Relaxed structures from a DFT study of interstitial Au in Al2O3 (R-3c)

They can include metastable forms and reference structures, such as a clean host or a free molecule. Learned potentials proposed many of the starting structures, and made any amorphous part.

A periodic cell (Al76AuO114, charge +4, net moment 1 μB), relaxed in HSE06:
191
Lattice="4.7596 10.9917 -4.3321 7.1393 -9.6178 -4.3321 -11.8989 -1.374 -4.3321" pbc="T T T"
Al 0.035 0.085 -11.148
Al 0.05 -2.753 -11.049
Al -2.394 1.386 -10.609
Al 2.402 1.389 -10.594
O 1.732 -2.753 -9.885
O -0.79 -4.152 -9.782
O -0.816 -1.34 -9.758
O 4.088 -1.259 -9.764
O -3.322 0.024 -9.751
O -0.73 1.247 -9.76
O -3.104 2.857 -9.758
O 1.643 2.852 -9.752
O -0.924 4.121 -9.761
O -3.104 5.376 -9.75
O -3.088 -5.369 -9.742
O -3.072 -2.888 -9.718
O 1.414 -0.02 -9.74
O 6.229 0.012 -9.736
O 4.027 1.247 -9.729
Al 2.516 -1.279 -8.951
Al 0.045 -5.655 -8.909
Al -4.805 -5.514 -8.913
Al 7.135 -1.375 -8.913
Al -2.55 -1.326 -8.885
Al -4.751 2.744 -8.917
Al 4.759 2.731 -8.885
Al 0.004 2.794 -8.914
Al -2.372 6.863 -8.92
Au 0 -2.748 -8.664
Al -4.722 8.268 -8.458
Al -4.759 -8.227 -8.443
Al -2.516 -4.217 -8.377
Al 2.55 -4.17 -8.443
Al -4.809 0.032 -8.411
Al 4.805 0.018 -8.416
Al 9.496 0.012 -8.442
Al -0.045 0.159 -8.419
Al -2.367 4.113 -8.442
Al 2.379 4.107 -8.41
O -6.344 5.593 -7.682
O -6.421 8.192 -7.671
O -3.814 -9.581 -7.594
O -6.403 -8.367 -7.587
O -1.643 -8.348 -7.577
O -4.027 -6.743 -7.6
O 0.73 -6.743 -7.568
O -6.229 -5.508 -7.593
O -1.414 -5.476 -7.589
O 3.322 -5.52 -7.578
O -4.088 -4.237 -7.565
O 0.816 -4.156 -7.571
O 5.479 -4.235 -7.599
O -6.419 -2.632 -7.575
O 3.072 -2.608 -7.61
O 7.839 -2.633 -7.582
O -3.858 -1.37 -7.563
O 5.677 -1.371 -7.577
O 10.427 -1.409 -7.645
O -1.669 -0.153 -7.592
O -6.424 -0.107 -7.57
O 3.088 -0.127 -7.586
O 7.876 -0.12 -7.556
O -4.033 1.481 -7.577
O 0.742 1.51 -7.576
O 5.491 1.486 -7.568
O 10.263 1.459 -7.559
O -1.448 2.732 -7.6
O 3.304 2.739 -7.572
O 8.069 2.74 -7.583
O -6.211 2.755 -7.563
O -4.01 3.982 -7.593
O 0.727 4.011 -7.588
O 5.484 4.002 -7.587
O -1.651 5.601 -7.588
O 3.094 5.595 -7.577
O -3.835 6.872 -7.596
O 0.916 6.867 -7.578
O -1.65 8.131 -7.584
O -4.033 9.733 -7.563
O 0.79 -1.344 -7.546
O -1.732 -2.743 -7.443
Al -7.14 -6.879 -6.752
Al 9.446 -2.753 -6.795
Al -4.689 5.451 -6.811
Al -2.402 -6.885 -6.734
Al 2.394 -6.882 -6.72
Al 4.78 -2.755 -6.739
Al -4.799 -2.748 -6.71
Al -7.143 1.374 -6.739
Al -2.387 1.391 -6.733
Al 2.387 1.384 -6.723
Al 7.136 1.377 -6.736
Al -0.001 5.488 -6.747
Al 4.749 5.461 -6.745
Al -2.365 9.618 -6.741
Al -4.774 -5.496 -6.255
Al 4.763 -5.499 -6.26
Al -0.05 -2.743 -6.279
Al 7.119 -1.367 -6.257
Al -9.526 2.738 -6.273
Al -4.752 2.731 -6.263
Al 0.004 2.748 -6.257
Al 7.162 6.843 -6.257
Al -2.34 6.87 -6.286
Al 2.38 -9.609 -6.244
Al -0.035 -5.581 -6.18
Al -7.138 -1.366 -6.249
Al 2.453 -1.369 -6.201
Al -2.45 -1.329 -6.185
Al 4.755 2.739 -6.246
Al 2.347 6.861 -6.247
O 4.023 6.738 -5.452
O 6.433 8.36 -5.459
O 3.828 9.635 -5.45
O 4.033 -9.722 -5.404
O 1.644 -8.121 -5.41
O 6.415 -8.124 -5.409
O -0.945 -6.907 -5.403
O 3.83 -6.862 -5.413
O -3.106 -5.611 -5.433
O 1.636 -5.581 -5.437
O 6.408 -5.608 -5.429
O -5.49 -4.01 -5.412
O 4.023 -4.001 -5.44
O -3.305 -2.75 -5.4
O 6.222 -2.751 -5.419
O -8.055 -2.745 -5.418
O 1.472 -2.713 -5.352
O -10.233 -1.473 -5.419
O -5.488 -1.48 -5.408
O 4.06 -1.489 -5.414
O -7.867 0.111 -5.408
O -3.129 0.139 -5.403
O 1.63 0.083 -5.441
O 6.42 0.113 -5.398
O -10.443 1.383 -5.424
O -5.691 1.39 -5.396
O -0.928 1.367 -5.433
O 3.83 1.358 -5.416
O -7.881 2.612 -5.42
O -3.106 2.641 -5.419
O 1.65 2.623 -5.412
O 6.4 2.636 -5.407
O -0.715 4.229 -5.426
O 4.025 4.227 -5.408
O -5.471 4.275 -5.404
O -3.281 5.492 -5.433
O 1.457 5.492 -5.405
O 6.217 5.478 -5.423
O -0.72 6.754 -5.421
O 1.645 8.362 -5.407
O -0.719 -4.07 -5.325
O -0.795 -1.472 -5.314
Al 4.762 8.242 -4.82
Al 4.76 -8.229 -4.584
Al 2.403 -4.134 -4.555
Al -9.518 0.015 -4.587
Al -4.772 0.009 -4.554
Al 4.766 0.001 -4.558
Al -2.33 4.09 -4.585
Al 2.37 4.113 -4.581
Al -2.417 -4.146 -4.539
Al -0.004 0.035 -4.545
Al 2.379 -6.884 -4.081
Al -4.768 -2.741 -4.076
Al 4.764 -2.747 -4.083
Al -7.143 1.328 -4.082
Al -2.388 1.378 -4.079
Al 2.39 1.383 -4.083
Al -0.006 5.494 -4.106
Al 4.764 5.461 -4.119
Al -0.003 -2.746 -3.844
O 3.107 -5.391 -3.26
O 3.115 -2.867 -3.257
O 3.303 0.003 -3.259
O 0.734 1.269 -3.256
O -1.641 2.86 -3.257
O 3.11 2.872 -3.252
O 0.932 -4.139 -3.214
O -1.673 -2.864 -3.205
O -4.036 -1.254 -3.246
O 0.737 -1.242 -3.212
O -6.216 0.001 -3.235
O -1.458 0.018 -3.241
O -4.035 1.265 -3.238
O 0.929 4.138 -3.249
O 3.129 5.413 -3.223
Al 2.413 -1.366 -2.417
Al -2.402 -1.348 -2.407
Al 0.005 2.757 -2.418
Al 0.011 0.034 -1.92

A periodic cell (Al76AuO114, charge +5), relaxed in HSE06:
191
Lattice="4.7596 10.9917 -4.3321 7.1393 -9.6178 -4.3321 -11.8989 -1.374 -4.3321" pbc="T T T"
Al 0.039 0.099 -11.162
Al 0 -2.748 -11.082
Al -2.395 1.391 -10.616
Al 2.402 1.393 -10.594
O -3.088 -5.377 -9.763
O -0.768 -4.142 -9.773
O 1.591 -2.715 -9.773
O -0.824 -1.386 -9.773
O 4.067 -1.261 -9.757
O -3.321 0.03 -9.757
O -0.733 1.241 -9.763
O -3.103 2.858 -9.761
O 1.641 2.853 -9.753
O -0.922 4.125 -9.764
O -3.069 -2.899 -9.729
O 1.404 -0.015 -9.729
O 6.221 0.008 -9.738
O 4.022 1.244 -9.722
O -3.104 5.379 -9.743
Al 0.048 -5.682 -8.914
Al -4.81 -5.519 -8.917
Al 7.127 -1.379 -8.921
Al -2.565 -1.323 -8.914
Al 2.517 -1.239 -8.914
Al -4.75 2.74 -8.921
Al 4.758 2.73 -8.879
Al 0.006 2.804 -8.917
Al -2.366 6.862 -8.92
Au 0 -2.748 -8.664
Al 9.483 0.015 -8.452
Al -4.728 8.267 -8.452
Al -4.758 -8.226 -8.449
Al -2.517 -4.257 -8.414
Al 2.565 -4.173 -8.415
Al -4.805 0.033 -8.412
Al 4.81 0.023 -8.412
Al -0.048 0.186 -8.415
Al -2.365 4.112 -8.449
Al 2.378 4.109 -8.407
O 10.399 -1.421 -7.666
O -6.349 5.594 -7.666
O -6.43 8.192 -7.666
O -3.811 -9.574 -7.596
O -6.4 -8.368 -7.589
O -1.641 -8.349 -7.576
O -4.022 -6.74 -7.607
O 0.733 -6.737 -7.566
O -6.221 -5.504 -7.591
O -1.404 -5.481 -7.6
O 3.321 -5.526 -7.571
O -4.067 -4.235 -7.571
O 5.469 -4.235 -7.607
O 0.824 -4.11 -7.555
O -1.591 -2.78 -7.555
O -6.406 -2.632 -7.567
O 3.069 -2.597 -7.6
O 7.817 -2.636 -7.596
O -3.821 -1.388 -7.566
O 0.768 -1.353 -7.555
O 5.671 -1.369 -7.576
O -1.665 -0.166 -7.6
O -6.413 -0.11 -7.564
O 3.088 -0.119 -7.566
O 7.87 -0.122 -7.558
O -4.03 1.474 -7.576
O 0.745 1.518 -7.571
O 5.491 1.487 -7.564
O 10.263 1.45 -7.555
O -1.446 2.732 -7.607
O 3.304 2.742 -7.567
O 8.071 2.739 -7.585
O -6.209 2.754 -7.558
O -4.006 3.966 -7.596
O 0.723 4.017 -7.59
O 5.486 4.004 -7.586
O -1.667 5.605 -7.589
O 3.094 5.599 -7.58
O -3.876 6.874 -7.555
O 0.915 6.872 -7.59
O -1.663 8.129 -7.585
O -4.04 9.733 -7.558
Al -7.135 -6.878 -6.755
Al 9.414 -2.764 -6.83
Al -4.693 5.413 -6.83
Al -0.009 5.496 -6.755
Al -2.402 -6.889 -6.734
Al 2.395 -6.887 -6.712
Al -4.782 -2.752 -6.712
Al 4.788 -2.758 -6.734
Al -7.142 1.368 -6.739
Al -2.385 1.403 -6.734
Al 2.387 1.396 -6.712
Al 7.136 1.38 -6.739
Al 4.748 5.459 -6.744
Al -2.373 9.618 -6.739
Al -4.766 -5.496 -6.257
Al 4.763 -5.502 -6.257
Al 7.111 -1.364 -6.262
Al -9.527 2.726 -6.284
Al -4.754 2.719 -6.262
Al 0.003 2.754 -6.257
Al 7.165 6.842 -6.252
Al -2.357 6.874 -6.284
Al 2.342 6.862 -6.252
Al 2.375 -9.61 -6.241
Al -0.039 -5.595 -6.167
Al 0 -2.748 -6.247
Al -7.13 -1.374 -6.241
Al 2.485 -1.358 -6.167
Al -2.446 -1.291 -6.167
Al 4.755 2.74 -6.241
O 4.022 6.737 -5.455
O 6.434 8.358 -5.455
O 3.823 9.637 -5.455
O 4.029 -9.722 -5.407
O 1.641 -8.12 -5.408
O 6.413 -8.125 -5.411
O -0.948 -6.913 -5.401
O 3.828 -6.861 -5.411
O -3.099 -5.611 -5.439
O 1.636 -5.572 -5.441
O 6.408 -5.609 -5.432
O -5.476 -4.007 -5.411
O 4.029 -4 -5.439
O -8.054 -2.75 -5.407
O -3.264 -2.752 -5.441
O 6.228 -2.753 -5.42
O -10.234 -1.477 -5.416
O -5.472 -1.483 -5.408
O 4.082 -1.486 -5.401
O -7.863 0.105 -5.406
O 1.628 0.081 -5.441
O 6.43 0.113 -5.39
O -3.133 0.156 -5.401
O -10.443 1.38 -5.429
O -5.693 1.39 -5.39
O -0.93 1.368 -5.439
O 3.832 1.359 -5.408
O -7.885 2.604 -5.425
O -3.11 2.648 -5.42
O 1.648 2.624 -5.411
O 6.402 2.635 -5.406
O -0.726 4.232 -5.432
O 4.025 4.228 -5.406
O -5.475 4.288 -5.397
O -3.319 5.51 -5.431
O 1.451 5.495 -5.41
O 6.218 5.479 -5.416
O -0.733 6.754 -5.429
O 1.636 8.363 -5.416
O -0.71 -4.07 -5.331
O 1.5 -2.701 -5.331
O -0.791 -1.472 -5.331
Al 4.76 8.244 -4.847
Al 4.759 -8.228 -4.588
Al -9.517 0.013 -4.589
Al -2.334 4.089 -4.584
Al 2.366 4.113 -4.588
Al -2.411 -4.145 -4.545
Al 2.416 -4.137 -4.545
Al -4.774 0.01 -4.547
Al -0.005 0.039 -4.545
Al 4.776 0.007 -4.547
Al 2.38 -6.886 -4.076
Al -4.774 -2.74 -4.076
Al 4.772 -2.743 -4.075
Al -7.145 1.318 -4.08
Al -2.39 1.382 -4.075
Al 2.394 1.383 -4.076
Al -0.016 5.489 -4.117
Al 4.764 5.457 -4.12
Al 0 -2.748 -3.817
O 3.11 -5.392 -3.258
O -4.035 -1.257 -3.254
O 3.309 0.001 -3.254
O 0.735 1.268 -3.258
O -1.642 2.861 -3.259
O 3.112 2.872 -3.253
O 0.928 4.137 -3.257
O 0.936 -4.141 -3.209
O -1.674 -2.862 -3.209
O 3.123 -2.867 -3.248
O 0.738 -1.241 -3.209
O -6.217 -0.003 -3.232
O -1.458 0.017 -3.248
O -4.037 1.264 -3.235
O 3.131 5.415 -3.223
Al 2.417 -1.366 -2.412
Al -2.406 -1.346 -2.412
Al 0.004 2.756 -2.423
Al 0.011 0.037 -1.92

A periodic cell (Al76AuO114, charge +4, net moment 1 μB), relaxed in HSE06:
191
Lattice="4.7596 10.9917 -4.3321 7.1393 -9.6178 -4.3321 -11.8989 -1.374 -4.3321" pbc="T T T"
Al 0.004 0.084 -11.144
Al -0.022 -2.702 -11.05
Al -2.4 1.409 -10.619
Al 2.391 1.389 -10.596
O -0.862 -1.245 -9.886
O -3.095 -5.377 -9.761
O -0.811 -4.159 -9.758
O 1.61 -2.729 -9.783
O 4.058 -1.262 -9.753
O -3.333 0.048 -9.765
O -0.736 1.282 -9.766
O -3.109 2.869 -9.754
O 1.645 2.859 -9.752
O -0.925 4.136 -9.759
O -3.07 -2.887 -9.741
O 1.413 -0.005 -9.737
O 6.217 0.002 -9.741
O 4.022 1.246 -9.729
O -3.105 5.385 -9.738
Al -2.53 -1.304 -8.952
Al 0.044 -5.667 -8.886
Al -4.802 -5.515 -8.915
Al 7.126 -1.38 -8.92
Al 2.495 -1.255 -8.91
Al -4.757 2.745 -8.914
Al 4.759 2.732 -8.887
Al 0.003 2.807 -8.918
Al -2.367 6.865 -8.914
Au 0 -2.748 -8.665
Al 9.479 0.021 -8.459
Al -4.732 8.265 -8.452
Al -4.759 -8.228 -8.443
Al -2.495 -4.241 -8.42
Al 2.53 -4.192 -8.378
Al -4.798 0.03 -8.417
Al 4.802 0.02 -8.415
Al -0.044 0.171 -8.444
Al -2.376 4.117 -8.439
Al 2.38 4.112 -8.412
O 10.394 -1.413 -7.672
O -6.432 8.197 -7.683
O -3.824 -9.586 -7.594
O -6.405 -8.352 -7.589
O -1.645 -8.355 -7.578
O 0.736 -6.778 -7.564
O -4.022 -6.742 -7.601
O -6.217 -5.498 -7.589
O -1.413 -5.491 -7.593
O 3.333 -5.544 -7.565
O -4.058 -4.234 -7.577
O 5.473 -4.238 -7.6
O -6.403 -2.63 -7.572
O 3.07 -2.609 -7.589
O 7.824 -2.635 -7.594
O -3.814 -1.384 -7.587
O 5.671 -1.371 -7.577
O 0.811 -1.337 -7.572
O -1.657 -0.157 -7.611
O -6.412 -0.109 -7.568
O 3.095 -0.118 -7.569
O 7.866 -0.116 -7.564
O -4.031 1.48 -7.578
O 0.74 1.515 -7.578
O 5.487 1.487 -7.568
O 10.244 1.487 -7.597
O -1.452 2.74 -7.599
O 3.302 2.743 -7.571
O 8.061 2.749 -7.585
O -6.213 2.759 -7.557
O -4.019 3.983 -7.583
O 0.724 4.019 -7.59
O 5.483 4.002 -7.579
O -6.374 5.613 -7.645
O -1.668 5.606 -7.581
O 3.093 5.598 -7.574
O -3.873 6.874 -7.556
O 0.914 6.871 -7.589
O -1.663 8.127 -7.585
O -4.04 9.731 -7.564
O -1.611 -2.766 -7.547
O 0.861 -4.251 -7.444
Al 9.428 -2.76 -6.817
Al -4.718 5.435 -6.796
Al -0.01 5.496 -6.751
Al -7.132 -6.867 -6.748
Al -2.391 -6.885 -6.734
Al 2.4 -6.905 -6.711
Al 4.784 -2.759 -6.735
Al -4.772 -2.747 -6.724
Al -7.141 1.37 -6.737
Al -2.384 1.395 -6.74
Al 2.383 1.393 -6.72
Al 7.132 1.387 -6.742
Al 4.748 5.463 -6.74
Al -2.378 9.614 -6.74
Al -4.762 -5.493 -6.258
Al 4.767 -5.509 -6.256
Al 0.021 -2.794 -6.28
Al 7.115 -1.362 -6.263
Al -9.523 2.729 -6.277
Al -4.756 2.727 -6.258
Al 0.001 2.752 -6.261
Al -2.368 6.869 -6.274
Al 2.345 6.862 -6.252
Al 2.372 -9.621 -6.25
Al -0.004 -5.58 -6.185
Al -7.129 -1.374 -6.247
Al 2.471 -1.362 -6.181
Al -2.421 -1.313 -6.202
Al 4.752 2.744 -6.245
Al 7.163 6.846 -6.248
O 4.021 6.741 -5.451
O 6.432 8.359 -5.453
O 3.822 9.635 -5.46
O 4.025 -9.725 -5.419
O 1.646 -8.135 -5.409
O 6.415 -8.124 -5.419
O -0.936 -6.902 -5.404
O 3.837 -6.871 -5.413
O -3.099 -5.609 -5.434
O 1.654 -5.609 -5.401
O 6.412 -5.609 -5.43
O -5.477 -4.005 -5.413
O 4.033 -4.006 -5.434
O -3.267 -2.752 -5.441
O 6.228 -2.751 -5.42
O -8.053 -2.749 -5.409
O -10.232 -1.476 -5.424
O -5.471 -1.484 -5.416
O -0.766 -1.491 -5.353
O 4.074 -1.487 -5.403
O -7.863 0.103 -5.408
O -3.12 0.139 -5.415
O 1.636 0.085 -5.438
O 6.426 0.116 -5.397
O -10.441 1.379 -5.427
O -5.688 1.382 -5.398
O -0.926 1.363 -5.441
O 3.831 1.362 -5.41
O -7.879 2.607 -5.419
O -3.108 2.642 -5.419
O 1.648 2.626 -5.414
O 6.394 2.641 -5.404
O -0.727 4.231 -5.429
O 4.024 4.232 -5.405
O -5.482 4.279 -5.387
O -3.326 5.506 -5.411
O 1.449 5.495 -5.41
O 6.214 5.487 -5.407
O -0.736 6.752 -5.425
O 1.633 8.362 -5.42
O -0.708 -4.075 -5.315
O 1.505 -2.709 -5.326
Al 4.76 8.247 -4.821
Al 4.761 -8.234 -4.589
Al -9.52 0.01 -4.586
Al -4.764 0.005 -4.559
Al -0.001 0.026 -4.555
Al 4.774 0.008 -4.554
Al -2.341 4.091 -4.581
Al 2.367 4.115 -4.584
Al -2.408 -4.143 -4.546
Al 2.42 -4.143 -4.539
Al 2.378 -6.88 -4.077
Al -4.772 -2.744 -4.084
Al 4.773 -2.742 -4.078
Al -7.142 1.315 -4.08
Al -2.382 1.377 -4.084
Al 2.393 1.381 -4.081
Al -0.015 5.488 -4.112
Al 4.76 5.47 -4.11
Al 0 -2.751 -3.845
O -4.034 -1.263 -3.259
O -1.455 0.009 -3.258
O 3.311 0 -3.256
O 0.736 1.264 -3.261
O -1.635 2.855 -3.261
O 3.112 2.87 -3.252
O 0.928 4.134 -3.255
O 3.114 -5.388 -3.247
O 0.937 -4.139 -3.206
O -1.673 -2.863 -3.213
O 3.127 -2.866 -3.246
O 0.738 -1.245 -3.215
O -6.215 -0.014 -3.239
O -4.03 1.252 -3.244
O 3.124 5.411 -3.228
Al 2.415 -1.366 -2.413
Al -2.403 -1.35 -2.418
Al 0.008 2.752 -2.421
Al 0.012 0.033 -1.926

A periodic cell (Al76AuO114, charge +3), relaxed in HSE06:
191
Lattice="4.7596 10.9917 -4.3321 7.1393 -9.6178 -4.3321 -11.8989 -1.374 -4.3321" pbc="T T T"
Al 0.007 -0.009 -11.073
Al 0 -2.757 -10.596
Al -2.339 1.392 -10.594
Al 2.352 1.435 -10.576
O -3.119 -5.381 -9.757
O -0.92 -4.13 -9.761
O -3.073 -2.868 -9.752
O 1.647 -2.873 -9.761
O -0.692 -1.258 -9.75
O -3.245 -0.008 -9.767
O 1.525 0.005 -9.751
O -0.694 1.267 -9.758
O -3.084 2.864 -9.758
O 4.034 -1.26 -9.75
O 6.22 0.001 -9.744
O 4.031 1.269 -9.747
O 1.646 2.889 -9.743
O -0.919 4.143 -9.745
O -3.114 5.363 -9.75
Al -4.776 -5.488 -8.903
Al 0.003 -5.466 -8.899
Al -2.328 -1.394 -8.905
Al 2.355 -1.426 -8.918
Al 7.203 -1.374 -8.918
Al -4.729 2.76 -8.904
Al -0.002 2.771 -8.91
Al 4.728 2.805 -8.92
Al -2.377 6.798 -8.928
Al -4.602 0.047 -8.465
Al 4.762 0.002 -8.548
Al -4.768 -8.229 -8.42
Al -2.388 -4.124 -8.42
Al 2.375 -4.142 -8.422
Al 0.009 0.017 -8.431
Al 9.548 0.002 -8.426
Al -2.371 4.117 -8.425
Al 2.365 4.147 -8.428
Al -4.797 8.179 -8.417
O -1.685 8.275 -7.696
O -3.806 -9.629 -7.576
O -6.401 -8.355 -7.582
O -1.665 -8.353 -7.558
O -4.036 -6.75 -7.587
O -6.226 -5.483 -7.588
O -1.46 -5.49 -7.59
O 3.301 -5.497 -7.567
O -4.04 -4.219 -7.582
O 0.728 -4.23 -7.579
O 5.496 -4.234 -7.589
O -6.363 -2.719 -7.584
O -1.635 -2.641 -7.597
O 3.093 -2.635 -7.61
O 7.851 -2.633 -7.585
O -3.798 -1.381 -7.598
O 0.949 -1.363 -7.6
O 10.443 -1.389 -7.584
Au -7.343 -1.017 -7.583
O -1.627 -0.107 -7.589
O 7.883 -0.134 -7.608
O 0.732 1.514 -7.62
O 10.265 1.487 -7.579
O -3.931 1.561 -7.609
O 8.077 2.737 -7.595
O -6.176 2.803 -7.566
O -1.433 2.774 -7.578
O 3.315 2.759 -7.606
O -4.008 4.04 -7.577
O 0.733 4.029 -7.572
O 5.49 3.973 -7.586
O -6.414 5.609 -7.587
O -1.647 5.648 -7.575
O 3.107 5.605 -7.579
O -3.826 6.863 -7.552
O 0.918 6.875 -7.571
O -6.408 8.124 -7.571
O 0.716 -6.741 -7.544
O 5.587 -1.279 -7.471
O 3.234 -0.074 -7.486
O 5.464 1.352 -7.468
O -5.938 0.204 -7.365
Al 2.336 1.431 -6.783
Al -7.131 -6.867 -6.746
Al 2.375 -6.86 -6.73
Al -2.396 -6.836 -6.74
Al -0.012 -2.754 -6.746
Al 4.721 -2.817 -6.743
Al 9.541 -2.77 -6.74
Al -4.759 -2.717 -6.721
Al -2.339 1.39 -6.74
Al 7.225 1.369 -6.748
Al -7.041 1.497 -6.654
Al -4.774 5.489 -6.736
Al 0.006 5.509 -6.737
Al 4.755 5.501 -6.745
Al -2.378 9.624 -6.615
Al -4.766 -5.472 -6.263
Al -0.003 -5.485 -6.254
Al -2.374 -1.367 -6.277
Al -0.016 2.776 -6.263
Al 7.142 6.823 -6.268
Al 2.387 6.868 -6.267
Al 2.444 -9.618 -6.243
Al 4.752 -5.518 -6.243
Al 2.3 -1.397 -6.237
Al 7.21 -1.42 -6.234
Al -9.533 2.749 -6.24
Al -4.703 2.784 -6.249
Al 4.791 2.808 -6.24
Al -2.41 6.82 -6.242
Al 4.789 -0.024 -6.077
O 3.993 -1.519 -5.484
O 6.475 0.105 -5.466
O 1.556 0.15 -5.525
O 3.839 1.386 -5.469
O 4.05 -9.735 -5.399
O 1.622 -8.185 -5.41
O 6.418 -8.13 -5.406
O -0.937 -6.85 -5.421
O 3.825 -6.891 -5.414
O -3.115 -5.592 -5.419
O 1.645 -5.63 -5.403
O 6.408 -5.608 -5.418
O -5.481 -3.995 -5.394
O -0.735 -4.014 -5.419
O 4.017 -4.022 -5.42
O -8.087 -2.796 -5.366
O 1.437 -2.761 -5.409
O 6.205 -2.753 -5.441
O -3.294 -2.737 -5.416
O -10.272 -1.512 -5.39
O -5.442 -1.462 -5.35
O -0.741 -1.498 -5.437
O -7.879 0.122 -5.363
O -3.092 0.131 -5.43
O -10.447 1.376 -5.423
O -0.923 1.393 -5.421
O -7.878 2.647 -5.402
O -3.088 2.649 -5.394
O 6.455 2.641 -5.442
O 1.651 2.655 -5.428
O -5.485 4.244 -5.406
O 4.033 4.232 -5.408
O -0.726 4.261 -5.409
O -3.306 5.487 -5.397
O 1.45 5.512 -5.404
O 6.215 5.476 -5.425
O 4.026 6.742 -5.414
O -0.756 6.813 -5.414
O 6.395 8.31 -5.402
O 1.668 8.352 -5.426
O 3.833 9.609 -5.405
O -5.664 1.477 -5.306
Al -7.132 -1.402 -4.754
Al 4.774 -8.248 -4.57
Al -2.376 -4.123 -4.584
Al 2.368 -4.14 -4.565
Al -9.587 0.012 -4.59
Al -0.059 -0.024 -4.583
Al -4.699 0.062 -4.593
Al -2.376 4.126 -4.556
Al 2.385 4.137 -4.588
Al 4.736 8.222 -4.573
Al 2.226 1.354 -4.175
Al 2.394 -6.881 -4.089
Al -0.028 -2.772 -4.096
Al -4.683 -2.74 -4.09
Al 4.732 -2.736 -4.112
Al -2.373 1.395 -4.087
Al 0.007 5.482 -4.088
Al 4.779 5.5 -4.096
Al -7.163 1.447 -4.047
O 2.796 -0.249 -3.469
O -8.663 -1.297 -3.36
O 0.915 -4.142 -3.254
O -1.67 -2.875 -3.257
O -6.311 -0.082 -3.344
O -1.491 0.007 -3.253
O 0.663 1.263 -3.263
O 0.96 4.088 -3.256
O 3.109 -5.405 -3.25
O 3.096 -2.897 -3.24
O 0.616 -1.306 -3.225
O -4.026 -1.243 -3.22
O -4.052 1.254 -3.231
O 3.209 2.687 -3.248
O -1.657 2.869 -3.237
O 3.119 5.329 -3.246
Al 2.263 -1.483 -2.369
Al -2.362 -1.383 -2.408
Al -0.017 2.745 -2.401
Al -0.021 -0.005 -1.928
